Relaxed structures from a DFT study of an adlayer of CH3O on Si/Ti-terminated C54-TiSi2(131) (axes a < b < c)

They can include metastable forms and reference structures, such as a clean host or a free molecule. Learned potentials proposed many of the starting structures, and made any amorphous part.

A slab (C11H33O11Si48Ti24), relaxed in rev-vdW-DF2 with the first 36 atoms held:
127
Lattice="11.2998 0 0 -0.3276 9.7828 0 0 0 25" pbc="T T F"
Ti 2.534 0.134 6.02
Si -0.004 1.211 6
Si 8.731 2.317 6.04
Ti 6.192 3.394 6.02
Si 3.653 4.472 6
Si 1.088 5.578 6.04
Ti 9.849 6.655 6.02
Si 7.311 7.733 6
Si 4.746 8.839 6.04
Si 6.667 0.95 6.575
Si 4.103 2.057 6.615
Ti 1.564 3.134 6.596
Si 10.325 4.211 6.575
Si 7.76 5.317 6.615
Ti 5.221 6.395 6.596
Si 2.682 7.472 6.575
Si 0.117 8.578 6.615
Ti 8.879 9.656 6.596
Si 4.083 0.167 8.302
Si 1.518 1.274 8.342
Ti 10.279 2.351 8.322
Si 7.74 3.428 8.302
Si 5.175 4.535 8.342
Ti 2.636 5.612 8.322
Si 0.098 6.689 8.302
Si 8.832 7.796 8.342
Ti 6.294 8.873 8.322
Si 8.189 1.013 8.918
Ti 5.651 2.09 8.898
Si 3.112 3.168 8.878
Si 0.547 4.274 8.918
Ti 9.308 5.351 8.898
Si 6.769 6.428 8.878
Si 4.204 7.535 8.918
Ti 1.666 8.612 8.898
Si 10.427 9.69 8.878
Si 0.486 2.42 10.641
Ti 6.732 4.574 10.623
Ti 10.379 7.8 10.566
Si 7.844 8.911 10.563
Si 5.546 0.257 10.665
Ti 3.043 1.342 10.736
Si 9.219 3.525 10.716
Si 4.17 5.688 10.657
Si 1.601 6.739 10.664
Si 4.638 3.266 11.13
Si 3.173 8.634 11.146
Si 0.585 9.77 11.146
Si 7.168 2.134 11.151
Si 10.816 5.352 11.2
Si 8.281 6.514 11.219
Ti 5.734 7.61 11.307
Ti 9.694 1.086 11.378
Ti 2.084 4.307 11.385
Si 0.512 7.907 12.732
Ti 7.207 0.274 12.793
Si 4.684 1.363 12.816
Si 5.798 5.665 12.833
Si 9.346 8.852 12.783
Si 8.257 4.658 12.874
Ti 10.803 3.505 13.01
Si 1.989 2.393 13.099
Ti 3.082 6.909 13.078
Si 0.052 0.926 13.411
Si 3.757 4.345 13.372
Si 0.924 5.523 13.382
Si 7.346 7.583 13.365
Si 4.765 8.852 13.418
Si 8.583 2.289 13.537
Ti 2.224 9.658 13.468
Ti 6.129 3.314 13.655
Ti 9.836 6.612 13.739
O 7.777 1.062 14.617
O 2.41 1.676 14.718
O 3.329 5.466 14.716
O 9.722 2.771 14.786
O 0.743 4.447 14.752
O 2.64 8.205 14.758
O 0.088 0.318 15.027
O 7.865 7.227 14.95
O 5.347 8.65 15.025
H 4.273 2.071 15.537
O 6.129 3.249 15.507
H 6.921 5.466 15.497
O 10.345 6.817 15.541
H 9.014 9.78 15.484
C 8.355 0.395 15.749
H 9.438 4.604 15.738
C 3.212 2.178 15.778
H 5.065 5.088 15.768
H 1.04 7.366 15.756
H 2.994 3.241 15.947
C 9.301 3.531 15.927
C 4.165 5.696 15.855
C 7.305 6.392 15.947
H 4.439 6.756 15.894
H 0.384 2.119 16.036
C 1.942 7.952 15.966
H 7.379 9.342 16.02
H 5.699 0.657 16.075
H 8.248 3.334 16.128
C 0.211 1.059 16.229
C 0.856 4.666 16.157
C 4.979 9.416 16.159
H 3.889 9.46 16.28
H 1.715 5.311 16.357
H 1.649 8.905 16.431
H 6.495 6.929 16.463
H 8.435 1.102 16.588
H -0.041 5.146 16.557
H 2.974 1.613 16.695
H 1.013 3.701 16.657
H 8.088 6.137 16.672
H 2.584 7.415 16.683
H 1.051 0.668 16.825
H 10.596 0.946 16.832
H 9.908 3.228 16.793
H 3.624 5.408 16.774
C 10.131 7.436 16.77
H 9.193 8.016 16.788
C 6.068 3.209 16.898
H 10.951 8.133 17.019
H 5.413 8.941 17.057
H 6.575 2.309 17.293
H 5.024 3.191 17.259
H 6.555 4.096 17.349
H 10.082 6.683 17.587

A slab (C11H33O11Si48Ti24), relaxed in rev-vdW-DF2 with the first 36 atoms held:
127
Lattice="11.2998 0 0 -0.3276 9.7828 0 0 0 25" pbc="T T F"
Ti 2.534 0.134 6.02
Si -0.004 1.211 6
Si 8.731 2.317 6.04
Ti 6.192 3.394 6.02
Si 3.653 4.472 6
Si 1.088 5.578 6.04
Ti 9.849 6.655 6.02
Si 7.311 7.733 6
Si 4.746 8.839 6.04
Si 6.667 0.95 6.575
Si 4.103 2.057 6.615
Ti 1.564 3.134 6.596
Si 10.325 4.211 6.575
Si 7.76 5.317 6.615
Ti 5.221 6.395 6.596
Si 2.682 7.472 6.575
Si 0.117 8.578 6.615
Ti 8.879 9.656 6.596
Si 4.083 0.167 8.302
Si 1.518 1.274 8.342
Ti 10.279 2.351 8.322
Si 7.74 3.428 8.302
Si 5.175 4.535 8.342
Ti 2.636 5.612 8.322
Si 0.098 6.689 8.302
Si 8.832 7.796 8.342
Ti 6.294 8.873 8.322
Si 8.189 1.013 8.918
Ti 5.651 2.09 8.898
Si 3.112 3.168 8.878
Si 0.547 4.274 8.918
Ti 9.308 5.351 8.898
Si 6.769 6.428 8.878
Si 4.204 7.535 8.918
Ti 1.666 8.612 8.898
Si 10.427 9.69 8.878
Si 0.504 2.399 10.645
Ti 6.754 4.552 10.613
Si 4.217 5.65 10.558
Si 1.604 6.744 10.617
Ti 10.37 7.821 10.628
Si 7.81 8.932 10.629
Si 5.546 0.255 10.693
Ti 3.033 1.351 10.688
Si 9.232 3.481 10.685
Si 4.66 3.235 11.145
Si 10.816 5.35 11.143
Si 8.279 6.509 11.146
Si 3.141 8.666 11.122
Si 0.602 9.761 11.173
Si 7.173 2.089 11.255
Ti 2.136 4.297 11.301
Ti 9.717 1.056 11.412
Ti 5.719 7.587 11.369
Si 4.542 1.368 12.835
Si 5.778 5.583 12.817
Ti 3.207 6.745 12.786
Si 8.201 4.666 12.863
Si 0.597 7.982 12.897
Si 9.238 8.825 12.865
Ti 7.061 0.198 13.003
Ti 10.831 3.542 12.964
Si 1.973 2.453 13.143
Si 1.001 5.642 13.097
Si 3.764 4.274 13.367
Si 4.521 8.758 13.377
Si 0.034 0.902 13.476
Si 8.663 2.316 13.483
Ti 9.9 6.521 13.591
Si 7.384 7.331 13.623
Ti 6.118 3.227 13.723
Ti 2.202 9.712 13.77
O 0.335 4.84 14.498
O 7.762 1.299 14.602
O 3.285 5.586 14.587
O 9.761 2.901 14.745
O 5.564 9.166 14.698
O 2.193 1.95 14.839
O 11.013 0.483 15.094
O 7.218 7.384 15.314
O 10.017 6.837 15.396
H 4.132 2.17 15.549
O 2.167 9.111 15.53
O 6.052 3.264 15.59
H 5.08 5.331 15.568
H 4.401 6.981 15.647
H 9.442 4.722 15.722
H 7.064 5.355 15.742
C 4.16 5.911 15.671
C 8.178 0.839 15.909
C 3.097 2.314 15.872
C 9.257 3.652 15.861
C 0.739 4.769 15.875
H 9.236 1.039 16.015
H 8.181 3.486 15.953
H 1.748 5.171 15.971
H 7.669 9.544 15.965
C 5.166 9.617 15.991
H 5.725 0.898 16.092
H 4.088 9.487 16.11
H 2.958 3.368 16.156
H 0.728 3.72 16.185
C 7.205 6.323 16.241
C 0.129 0.994 16.342
H 1.682 7.245 16.267
H 0.093 2.089 16.369
H 0.037 5.358 16.476
C 10.055 7.639 16.534
H 10.879 8.353 16.455
H 1.148 0.667 16.57
H 3.669 5.664 16.631
C 2.088 8.217 16.593
H 7.607 1.375 16.677
H 2.894 1.675 16.747
H 9.117 8.208 16.653
H 5.717 9.037 16.748
H 9.758 3.303 16.778
H 8.144 6.282 16.812
C 5.883 3.355 16.971
H 6.381 6.485 16.96
H 3.081 8.043 17.05
H 10.751 0.605 17.123
H 5.037 4.01 17.245
H 5.686 2.363 17.42
H 10.208 7.02 17.444
H 1.433 8.61 17.394
H 6.789 3.764 17.459

A slab (C11H33O11Si48Ti24), relaxed in rev-vdW-DF2 with the first 36 atoms held:
127
Lattice="11.2998 0 0 -0.3276 9.7828 0 0 0 25" pbc="T T F"
Ti 2.534 0.134 6.02
Si -0.004 1.211 6
Si 8.731 2.317 6.04
Ti 6.192 3.394 6.02
Si 3.653 4.472 6
Si 1.088 5.578 6.04
Ti 9.849 6.655 6.02
Si 7.311 7.733 6
Si 4.746 8.839 6.04
Si 6.667 0.95 6.575
Si 4.103 2.057 6.615
Ti 1.564 3.134 6.596
Si 10.325 4.211 6.575
Si 7.76 5.317 6.615
Ti 5.221 6.395 6.596
Si 2.682 7.472 6.575
Si 0.117 8.578 6.615
Ti 8.879 9.656 6.596
Si 4.083 0.167 8.302
Si 1.518 1.274 8.342
Ti 10.279 2.351 8.322
Si 7.74 3.428 8.302
Si 5.175 4.535 8.342
Ti 2.636 5.612 8.322
Si 0.098 6.689 8.302
Si 8.832 7.796 8.342
Ti 6.294 8.873 8.322
Si 8.189 1.013 8.918
Ti 5.651 2.09 8.898
Si 3.112 3.168 8.878
Si 0.547 4.274 8.918
Ti 9.308 5.351 8.898
Si 6.769 6.428 8.878
Si 4.204 7.535 8.918
Ti 1.666 8.612 8.898
Si 10.427 9.69 8.878
Si 0.484 2.419 10.647
Ti 6.733 4.579 10.626
Si 4.177 5.689 10.646
Ti 10.376 7.808 10.569
Si 7.845 8.909 10.564
Si 5.549 0.254 10.662
Ti 3.039 1.343 10.744
Si 9.221 3.521 10.719
Si 1.603 6.742 10.655
Si 7.168 2.137 11.147
Si 4.639 3.271 11.131
Si 3.179 8.631 11.146
Si 0.588 9.771 11.135
Si 10.802 5.36 11.202
Si 8.277 6.52 11.228
Ti 2.099 4.3 11.346
Ti 5.732 7.612 11.311
Ti 9.695 1.08 11.39
Ti 7.209 0.282 12.787
Si 4.695 1.356 12.809
Si 5.772 5.668 12.838
Si 0.49 7.931 12.755
Si 9.343 8.848 12.804
Si 8.245 4.655 12.871
Ti 10.803 3.514 13.018
Si 1.996 2.394 13.108
Ti 3.109 6.901 13.076
Si 0.95 5.578 13.253
Si 0.053 0.934 13.439
Si 3.742 4.325 13.372
Si 7.338 7.589 13.381
Si 8.582 2.284 13.549
Si 4.786 8.852 13.457
Ti 2.235 9.66 13.454
Ti 6.122 3.313 13.649
Ti 9.822 6.605 13.749
O 7.772 1.048 14.624
O 0.457 4.626 14.633
O 2.428 1.622 14.735
O 3.259 5.429 14.71
O 2.628 8.21 14.749
O 9.697 2.785 14.805
O 7.828 7.207 14.967
O 0.033 0.383 15.067
O 5.323 8.573 15.066
H 4.354 1.722 15.504
O 6.089 3.238 15.498
H 6.781 5.486 15.456
H 9.001 9.767 15.516
O 10.308 6.756 15.57
H 0.884 7.568 15.651
C 8.337 0.381 15.764
C 3.329 2.002 15.762
H 9.555 4.609 15.812
H 3.317 3.09 15.912
H 8.135 3.541 15.94
C 9.225 3.567 15.915
H 4.903 5.009 15.896
C 4.012 5.639 15.911
C 7.227 6.368 15.936
C 1.848 8.02 15.92
C 0.89 4.618 15.992
H 4.311 6.692 15.968
H 7.359 9.328 16.028
H 0.41 2.178 16.08
H 1.714 3.907 16.119
H 5.708 0.467 16.291
C 0.182 1.125 16.265
H 1.216 5.619 16.282
C 4.977 9.226 16.271
H 1.664 8.99 16.404
H 3.891 9.269 16.415
H 6.452 6.925 16.482
H 8.406 1.091 16.602
H 0.058 4.324 16.64
H 8.001 6.04 16.642
H 2.383 7.382 16.642
H 3.022 1.506 16.699
H 9.626 3.131 16.845
H 3.388 5.375 16.783
C 10.084 7.317 16.823
H 9.173 7.941 16.849
H 0.994 0.692 16.87
H 10.557 1.056 16.859
C 6.062 3.147 16.887
H 10.927 7.962 17.137
H 5.421 8.666 17.113
H 6.606 2.251 17.238
H 5.027 3.085 17.272
H 6.533 4.032 17.359
H 9.979 6.523 17.593

A slab (C11H33O11Si48Ti24), relaxed in rev-vdW-DF2 with the first 36 atoms held:
127
Lattice="11.2998 0 0 -0.3276 9.7828 0 0 0 25" pbc="T T F"
Ti 2.534 0.134 6.02
Si -0.004 1.211 6
Si 8.731 2.317 6.04
Ti 6.192 3.394 6.02
Si 3.653 4.472 6
Si 1.088 5.578 6.04
Ti 9.849 6.655 6.02
Si 7.311 7.733 6
Si 4.746 8.839 6.04
Si 6.667 0.95 6.575
Si 4.103 2.057 6.615
Ti 1.564 3.134 6.596
Si 10.325 4.211 6.575
Si 7.76 5.317 6.615
Ti 5.221 6.395 6.596
Si 2.682 7.472 6.575
Si 0.117 8.578 6.615
Ti 8.879 9.656 6.596
Si 4.083 0.167 8.302
Si 1.518 1.274 8.342
Ti 10.279 2.351 8.322
Si 7.74 3.428 8.302
Si 5.175 4.535 8.342
Ti 2.636 5.612 8.322
Si 0.098 6.689 8.302
Si 8.832 7.796 8.342
Ti 6.294 8.873 8.322
Si 8.189 1.013 8.918
Ti 5.651 2.09 8.898
Si 3.112 3.168 8.878
Si 0.547 4.274 8.918
Ti 9.308 5.351 8.898
Si 6.769 6.428 8.878
Si 4.204 7.535 8.918
Ti 1.666 8.612 8.898
Si 10.427 9.69 8.878
Ti 6.721 4.588 10.641
Si 4.173 5.685 10.62
Si 1.59 6.719 10.603
Ti 10.371 7.816 10.582
Si 7.845 8.939 10.592
Si 5.537 0.245 10.666
Si 0.488 2.426 10.653
Si 9.219 3.494 10.676
Ti 3.031 1.339 10.764
Si 0.917 0.003 11.101
Si 7.151 2.112 11.086
Si 8.274 6.532 11.122
Si 4.631 3.271 11.154
Si 10.777 5.359 11.178
Si 3.156 8.591 11.176
Ti 2.116 4.288 11.324
Ti 5.781 7.59 11.264
Ti 9.709 1.072 11.375
Si 5.669 5.642 12.829
Si 0.454 8.027 12.769
Si 9.274 8.823 12.808
Si 4.635 1.409 12.887
Si 8.177 4.79 12.873
Ti 7.217 0.36 13.02
Ti 10.8 3.548 12.977
Si 0.995 5.678 13.096
Si 1.913 2.402 13.175
Si 4.771 8.84 13.192
Si 8.582 2.447 13.316
Ti 3.168 6.931 13.297
Si 3.701 4.277 13.44
Si -0.022 0.896 13.491
Si 7.346 7.356 13.549
Ti 2.218 9.707 13.457
Ti 6.143 3.279 13.646
Ti 9.887 6.551 13.689
O 0.192 4.904 14.48
O 9.606 2.771 14.719
O 4.75 7.947 14.682
O 7.439 0.257 14.834
O 2.279 1.554 14.813
O 3.162 5.329 14.803
O 2.286 8.285 14.794
O 11.053 0.432 15.116
O 7.254 7.363 15.233
O 6.095 3.083 15.494
H 6.315 5.523 15.485
O 9.924 6.8 15.528
H 4.072 2.276 15.555
H 9.404 4.628 15.658
H 0.53 7.781 15.733
H 4.666 9.75 15.735
H 8.021 3.534 15.81
C 9.11 3.582 15.795
H 1.441 3.961 15.823
C 0.672 4.739 15.825
C 3.112 1.885 15.912
C 4.718 8.667 15.919
C 6.917 6.256 16.035
C 1.553 8.089 15.978
H 8.714 9.486 15.971
C 8.099 0.258 16.059
H 0.209 2.214 16.111
H 4.638 4.673 16.1
C 3.762 5.326 16.101
H 1.086 5.683 16.18
C -0.036 1.165 16.304
H 8.316 1.291 16.369
H 7.82 5.747 16.401
H 4.072 6.339 16.371
H 5.653 8.454 16.446
H 3.282 0.983 16.52
H 11.144 4.447 16.473
H 3.864 8.367 16.534
H 2.618 2.635 16.555
H 2.034 7.321 16.609
H 1.519 9.022 16.562
H 9.517 3.194 16.743
C 6.026 2.725 16.84
H 3.035 4.96 16.845
C 9.782 7.22 16.845
H 7.151 9.572 16.844
H 0.788 0.721 16.886
H 10.357 1.12 16.928
H 6.343 6.605 16.913
H 5.928 1.632 16.957
H 8.764 7.588 17.044
H 10.478 8.045 17.084
H 5.162 3.199 17.344
H 6.935 3.043 17.387
H 9.995 6.386 17.547

A slab (C13H39O13Si48Ti24), relaxed in rev-vdW-DF2 with the first 36 atoms held:
137
Lattice="11.2998 0 0 -0.3276 9.7828 0 0 0 25" pbc="T T F"
Ti 2.534 0.134 6.02
Si -0.004 1.211 6
Si 8.731 2.317 6.04
Ti 6.192 3.394 6.02
Si 3.653 4.472 6
Si 1.088 5.578 6.04
Ti 9.849 6.655 6.02
Si 7.311 7.733 6
Si 4.746 8.839 6.04
Si 6.667 0.95 6.575
Si 4.103 2.057 6.615
Ti 1.564 3.134 6.596
Si 10.325 4.211 6.575
Si 7.76 5.317 6.615
Ti 5.221 6.395 6.596
Si 2.682 7.472 6.575
Si 0.117 8.578 6.615
Ti 8.879 9.656 6.596
Si 4.083 0.167 8.302
Si 1.518 1.274 8.342
Ti 10.279 2.351 8.322
Si 7.74 3.428 8.302
Si 5.175 4.535 8.342
Ti 2.636 5.612 8.322
Si 0.098 6.689 8.302
Si 8.832 7.796 8.342
Ti 6.294 8.873 8.322
Si 8.189 1.013 8.918
Ti 5.651 2.09 8.898
Si 3.112 3.168 8.878
Si 0.547 4.274 8.918
Ti 9.308 5.351 8.898
Si 6.769 6.428 8.878
Si 4.204 7.535 8.918
Ti 1.666 8.612 8.898
Si 10.427 9.69 8.878
Si 4.138 5.637 10.444
Si 5.685 0.236 10.581
Ti 3.061 1.253 10.598
Ti 10.377 7.85 10.574
Si 7.814 8.926 10.64
Si 0.573 2.394 10.674
Si 9.251 3.481 10.667
Ti 6.704 4.593 10.673
Si 1.549 6.713 10.716
Si 3.124 8.506 11.046
Si 4.664 3.158 11.055
Si 7.196 2.092 11.164
Si 10.812 5.463 11.207
Si 0.942 0.015 11.272
Si 8.217 6.603 11.325
Ti 5.703 7.54 11.3
Ti 9.75 1.063 11.377
Ti 2.114 4.262 11.459
Si 4.859 5.139 12.629
Si 8.314 4.51 12.705
Si 4.294 9.707 12.713
Ti 10.815 3.652 12.828
Si 0.443 7.918 12.813
Si 9.223 8.813 12.799
Si 3.676 2.253 12.973
Ti 7.154 0.364 13.052
Ti 3.174 7.114 13.246
Ti 6.159 3.005 13.369
Si 1.153 5.614 13.407
Si 0.01 1.136 13.556
Si 8.801 2.331 13.662
Ti 9.735 6.536 13.716
Si 6.197 7.304 13.793
Ti 2.438 0.043 13.929
Si 1.734 2.922 14.02
O 11.059 4.99 14.508
O 7.347 6.259 14.498
O 6.664 8.746 14.626
O 6.434 1.558 14.664
O 4.805 6.932 14.763
O 2.459 8.077 14.877
O 10.879 0.348 15.015
O 9.05 2.42 15.341
H 7.841 4.462 15.313
H 6.092 4.877 15.437
H 5.234 0.074 15.457
C 7.126 5.275 15.49
O 9.699 6.999 15.542
H 0.489 8.398 15.493
C 5.505 1.119 15.645
H 4.607 1.728 15.606
H 1.092 6.736 15.649
H 8.439 9.181 15.596
O 2.566 0.739 15.723
C 1.367 7.787 15.742
C 7.43 8.817 15.833
C 10.813 4.601 15.88
H 11.142 3.564 16.01
H 9.736 4.649 16.05
C 4.701 7.148 16.176
C 11.057 0.77 16.35
Si 2.449 3.668 16.322
H 7.507 7.821 16.275
H 0.197 1.77 16.405
H 7.342 2.89 16.449
O 4.109 3.533 16.422
H 4.796 8.213 16.418
C 8.338 2.441 16.549
H 7.304 5.674 16.506
H 3.729 6.768 16.491
H 6.921 9.486 16.537
H 0.033 5.274 16.558
H 5.953 1.205 16.65
H 5.494 6.599 16.702
O 2.198 5.253 16.817
H 1.661 7.973 16.784
H 0.433 0.079 16.87
H 10.09 0.765 16.871
C 9.819 7.23 16.896
H 3.267 9.172 16.92
C 3.043 0.34 16.975
H 8.204 1.43 16.964
H 9.446 8.23 17.188
H 8.918 3.03 17.287
H 10.867 7.178 17.252
H 3.713 1.101 17.408
H 9.246 6.482 17.49
O 1.899 2.793 17.63
H 5.79 3.362 17.597
H 2.217 0.214 17.701
C 4.758 3.735 17.675
H 4.795 4.806 17.936
C 2.125 5.692 18.166
H 0.123 3.686 18.315
H 2.726 6.609 18.282
H 1.082 5.936 18.441
H 4.251 3.187 18.486
H 0.326 1.944 18.648
C 0.86 2.906 18.571
H 2.503 4.943 18.878
H 1.276 3.144 19.566

A slab (C13H39O13Si48Ti24), relaxed in rev-vdW-DF2 with the first 36 atoms held:
137
Lattice="11.2998 0 0 -0.3276 9.7828 0 0 0 25" pbc="T T F"
Ti 2.534 0.134 6.02
Si -0.004 1.211 6
Si 8.731 2.317 6.04
Ti 6.192 3.394 6.02
Si 3.653 4.472 6
Si 1.088 5.578 6.04
Ti 9.849 6.655 6.02
Si 7.311 7.733 6
Si 4.746 8.839 6.04
Si 6.667 0.95 6.575
Si 4.103 2.057 6.615
Ti 1.564 3.134 6.596
Si 10.325 4.211 6.575
Si 7.76 5.317 6.615
Ti 5.221 6.395 6.596
Si 2.682 7.472 6.575
Si 0.117 8.578 6.615
Ti 8.879 9.656 6.596
Si 4.083 0.167 8.302
Si 1.518 1.274 8.342
Ti 10.279 2.351 8.322
Si 7.74 3.428 8.302
Si 5.175 4.535 8.342
Ti 2.636 5.612 8.322
Si 0.098 6.689 8.302
Si 8.832 7.796 8.342
Ti 6.294 8.873 8.322
Si 8.189 1.013 8.918
Ti 5.651 2.09 8.898
Si 3.112 3.168 8.878
Si 0.547 4.274 8.918
Ti 9.308 5.351 8.898
Si 6.769 6.428 8.878
Si 4.204 7.535 8.918
Ti 1.666 8.612 8.898
Si 10.427 9.69 8.878
Si 7.846 8.899 10.547
Si 0.491 2.402 10.635
Si 9.227 3.488 10.647
Ti 6.721 4.577 10.586
Si 4.197 5.656 10.611
Si 1.635 6.754 10.641
Ti 10.353 7.848 10.619
Si 5.52 0.234 10.681
Ti 3.025 1.338 10.741
Si 7.151 2.158 11.138
Si 10.797 5.377 11.144
Si 8.272 6.511 11.199
Si 0.602 9.779 11.156
Ti 9.707 1.042 11.332
Si 4.615 3.252 11.313
Ti 2.13 4.279 11.299
Ti 5.745 7.592 11.282
Si 3.203 8.63 11.262
Ti 7.136 0.263 12.723
Si 4.676 1.243 12.841
Si 8.21 4.638 12.797
Si 5.821 5.631 12.784
Si 0.439 8.022 12.814
Ti 10.821 3.525 12.906
Si 9.267 8.946 13.036
Si 1.937 2.387 13.051
Si 1.003 5.645 13.056
Ti 3.15 6.955 13.19
Si 8.669 2.276 13.31
Si 7.317 7.591 13.441
Si 3.797 4.441 13.537
Ti 6.18 3.23 13.646
Ti 9.853 6.458 13.608
Ti 2.31 9.602 13.766
Si 4.951 8.814 13.992
Si 0.251 1.026 14.191
O 7.411 1.536 14.365
O 0.174 4.855 14.405
O 2.825 3.288 14.487
O 10.081 0.025 14.63
O 9.698 2.703 14.667
O 3.691 5.689 14.822
O 2.252 7.841 14.805
O 7.221 7.41 15.126
H 5.943 5.803 15.337
H 0.382 7.199 15.418
O 3.013 0.406 15.476
O 5.99 3.472 15.528
H 9.507 4.567 15.542
O 9.721 6.521 15.5
H 7.644 5.451 15.623
C 7.29 1.028 15.695
H 8.089 3.524 15.68
C 9.179 3.543 15.708
C 0.658 4.591 15.737
O 4.954 8.661 15.686
H 7.227 9.757 15.669
O 0.556 1.472 15.813
H 4.076 2.245 15.759
C 3.23 2.923 15.828
H 1.687 4.925 15.792
C 6.865 6.205 15.759
C 1.279 7.7 15.805
H 0.602 3.516 15.901
H 8.756 8.521 15.854
H 6.244 1.142 15.981
C 9.531 9.277 15.952
C 3.75 5.995 16.216
H 0.976 8.693 16.163
H 2.379 2.448 16.307
H 3.785 7.082 16.293
H 10.448 8.835 16.337
H 7.938 1.573 16.39
H 3.523 3.829 16.352
H 0.05 5.136 16.459
H 9.526 0.3 16.606
H 9.537 3.188 16.681
H 4.644 5.563 16.666
H 1.663 7.138 16.672
C 3.173 0.199 16.829
H 2.878 5.62 16.771
H 6.73 6.393 16.835
C 6.045 3.444 16.916
C 9.603 6.542 16.88
H 6.63 8.443 16.92
C 5.557 8.67 16.952
H 3.091 8.937 17.066
H 3.988 0.832 17.235
C 0.182 1.539 17.163
H 8.785 7.199 17.234
H 10.438 1.847 17.32
H 5.42 2.633 17.342
H 7.073 3.284 17.297
H 9.386 5.534 17.289
H 2.262 0.463 17.389
H 5.696 4.386 17.375
H 10.537 6.896 17.364
H 5.424 9.643 17.455
H 5.068 7.913 17.593
H 0.315 0.573 17.68
H 0.823 2.281 17.678

A slab (C13H39O13Si48Ti24), relaxed in rev-vdW-DF2 with the first 36 atoms held:
137
Lattice="11.2998 0 0 -0.3276 9.7828 0 0 0 25" pbc="T T F"
Ti 2.534 0.134 6.02
Si -0.004 1.211 6
Si 8.731 2.317 6.04
Ti 6.192 3.394 6.02
Si 3.653 4.472 6
Si 1.088 5.578 6.04
Ti 9.849 6.655 6.02
Si 7.311 7.733 6
Si 4.746 8.839 6.04
Si 6.667 0.95 6.575
Si 4.103 2.057 6.615
Ti 1.564 3.134 6.596
Si 10.325 4.211 6.575
Si 7.76 5.317 6.615
Ti 5.221 6.395 6.596
Si 2.682 7.472 6.575
Si 0.117 8.578 6.615
Ti 8.879 9.656 6.596
Si 4.083 0.167 8.302
Si 1.518 1.274 8.342
Ti 10.279 2.351 8.322
Si 7.74 3.428 8.302
Si 5.175 4.535 8.342
Ti 2.636 5.612 8.322
Si 0.098 6.689 8.302
Si 8.832 7.796 8.342
Ti 6.294 8.873 8.322
Si 8.189 1.013 8.918
Ti 5.651 2.09 8.898
Si 3.112 3.168 8.878
Si 0.547 4.274 8.918
Ti 9.308 5.351 8.898
Si 6.769 6.428 8.878
Si 4.204 7.535 8.918
Ti 1.666 8.612 8.898
Si 10.427 9.69 8.878
Si 0.475 2.395 10.625
Ti 6.728 4.586 10.604
Si 4.213 5.667 10.627
Si 1.638 6.756 10.621
Ti 10.353 7.833 10.604
Si 7.857 8.895 10.563
Si 5.537 0.239 10.678
Ti 3.026 1.337 10.73
Si 9.219 3.48 10.658
Si 10.784 5.365 11.136
Si 0.606 9.757 11.127
Si 7.15 2.163 11.161
Si 4.637 3.242 11.242
Si 8.276 6.515 11.188
Si 3.181 8.653 11.231
Ti 2.135 4.278 11.277
Ti 5.742 7.6 11.34
Ti 9.708 1.04 11.408
Ti 7.172 0.252 12.726
Si 4.672 1.246 12.835
Si 8.21 4.666 12.818
Si 5.817 5.629 12.838
Ti 10.797 3.531 12.904
Si 0.349 8.092 12.856
Si 1.852 2.349 12.995
Si 0.984 5.669 13.014
Ti 3.19 6.91 13.038
Si 9.235 8.93 13.129
Si 8.636 2.312 13.37
Si 3.729 4.305 13.404
Si 7.336 7.51 13.57
Ti 6.152 3.238 13.67
Ti 9.885 6.458 13.677
Ti 2.271 9.608 13.734
Si 4.935 8.881 13.899
Si 0.116 1.05 14.121
O 7.41 1.515 14.408
O 2.825 3.122 14.403
O 0.231 4.833 14.386
O 3.37 5.52 14.646
O 9.953 0.05 14.717
O 9.634 2.812 14.732
O 2.429 7.831 14.659
H 0.773 6.82 15.336
O 7.079 7.479 15.254
O 2.784 0.373 15.47
O 5.958 3.461 15.547
H 9.354 4.721 15.509
H 5.213 5.455 15.517
O 9.927 6.576 15.587
O 4.933 9.1 15.582
O 0.493 1.446 15.746
H 4.064 2.16 15.749
H 0.837 3.357 15.652
H 7.984 3.618 15.696
C 9.071 3.69 15.72
C 0.71 4.432 15.689
C 4.245 5.925 15.686
H 4.333 7.013 15.675
C 1.581 7.455 15.707
C 7.456 1.066 15.769
C 3.217 2.845 15.763
H 7.33 5.475 15.755
H 7.324 9.779 15.755
H 1.653 4.932 15.904
H 8.897 8.39 15.954
C 9.603 9.213 16.014
H 1.106 8.339 16.149
H 6.481 1.26 16.21
H 3.499 3.793 16.222
C 7.165 6.452 16.219
H 8.238 1.596 16.32
H 2.369 2.409 16.28
H 10.604 8.852 16.261
H -0.039 4.691 16.432
H 2.141 6.933 16.502
H 9.437 3.41 16.715
H 3.839 5.604 16.665
C 2.919 0.157 16.824
H 9.599 0.151 16.761
H 6.241 6.418 16.808
C 5.942 3.472 16.938
H 7.966 6.671 16.929
C 5.356 8.842 16.891
C 0.019 1.681 17.043
C 10.162 6.549 16.954
H 6.432 8.646 16.969
H 2.998 8.946 17.049
H 10.251 1.927 17.087
H -0.064 6.623 17.204
H 1.949 0.24 17.342
H 3.598 0.902 17.285
H 5.362 2.623 17.349
H 5.492 4.395 17.345
H 4.823 7.979 17.33
H 6.963 3.397 17.363
H 9.784 5.614 17.415
H 0.575 2.525 17.495
H 9.662 7.377 17.497
H 5.125 9.715 17.525
H 0.178 0.804 17.695
